Relaxed structures: In0.375Ga0.625As0.875Sb0.125/Al0.9375Ga0.0625As0.5625Sb0.4375 on InP(001)

Each layer is strained to the substrate's lattice, and an alloy is one quasirandom cell.

A superlattice of the two layers (Al23As37Ga16In9Sb11), relaxed in r2SCAN:
96
Lattice="8.3226 0 0 0 8.3226 0 0 0 35.1923" pbc="T T T"
In 0.04 0.001 0.744
In 0.012 4.16 0.699
In 4.126 0.085 0.833
Ga 4.156 4.084 0.761
As 2.174 4.135 2.249
As 6.156 4.135 2.2
As 6.266 0.02 2.324
As 2.06 0.02 2.422
Ga 6.214 6.208 3.588
Ga 2.099 2.125 3.742
Ga 6.238 2.113 3.657
Ga 2.12 6.196 3.669
As 8.291 6.139 4.943
As 8.288 2.19 5.049
As 4.207 6.233 5.044
As 4.211 2.082 5.114
Ga 4.253 4.192 6.465
Ga 8.221 4.209 6.458
Ga 4.253 8.283 6.471
In 8.242 8.286 6.479
Sb 2.074 4.233 7.937
As 6.236 4.251 7.928
As 6.137 8.225 8.044
Sb 2.19 8.244 8.067
In 6.198 2.116 9.487
Ga 6.2 6.195 9.477
In 2.117 2.125 9.705
Ga 2.114 6.188 9.654
As 8.278 6.227 10.895
As 4.201 6.119 11.022
As 8.258 2.079 11.097
As 4.224 2.201 11.223
Ga 4.193 4.211 12.631
In 8.295 4.209 12.593
In 4.199 8.271 12.572
In 8.281 8.261 12.575
As 2.168 4.193 14.075
As 6.157 4.198 14.138
As 2.083 8.297 14.107
As 6.235 8.294 14.209
Ga 2.108 2.077 15.433
Ga 6.217 2.1 15.499
Ga 2.097 6.252 15.495
Ga 6.224 6.229 15.572
As 0.027 2.088 16.818
As 4.135 2.071 16.897
As 0.027 6.241 16.893
As 4.131 6.256 16.933
Al 0.015 0.034 18.239
Al 0.094 4.137 18.205
Al 4.149 0.007 18.308
Al 4.06 4.159 18.254
As 2.054 0.019 19.662
As 6.272 0.028 19.65
As 2.056 4.144 19.695
Sb 6.258 4.154 19.722
Al 1.989 6.257 21.03
Al 2.07 2.065 21.09
Al 6.358 6.384 21.14
Al 6.252 1.959 21.196
As 0.036 2.044 22.526
As 4.127 2.027 22.514
As 0.048 6.288 22.573
Sb 4.138 6.28 22.573
Al 0.011 4.137 23.881
Al 0.109 0.037 23.994
Al 4.16 4.02 23.961
Ga 4.055 0.113 24.083
As 2.054 0.082 25.524
Sb 6.256 0.059 25.532
Sb 2.063 4.113 25.538
Sb 6.267 4.086 25.532
Al 2.078 6.38 26.911
Al 6.238 6.237 27.035
Al 2.064 1.973 27.126
Al 6.256 2.066 27.247
As 0.04 2.024 28.58
As 4.121 2.035 28.573
Sb 0.041 6.284 28.58
Sb 4.114 6.277 28.571
Al 0.126 4.036 29.988
Al 4.03 4.052 30.005
Al 0.007 0.116 30.144
Al 4.155 0.101 30.13
As 2.086 0.056 31.53
As 6.238 0.075 31.528
As 2.066 4.103 31.5
Sb 6.251 4.123 31.452
Al 2.006 6.235 32.82
Al 6.331 6.34 32.9
Al 2.095 2.088 32.975
Al 6.222 2.024 33.055
As 0.021 2.062 34.323
As 0.031 6.263 34.288
As 4.136 2.15 34.414
Sb 4.143 6.182 34.379
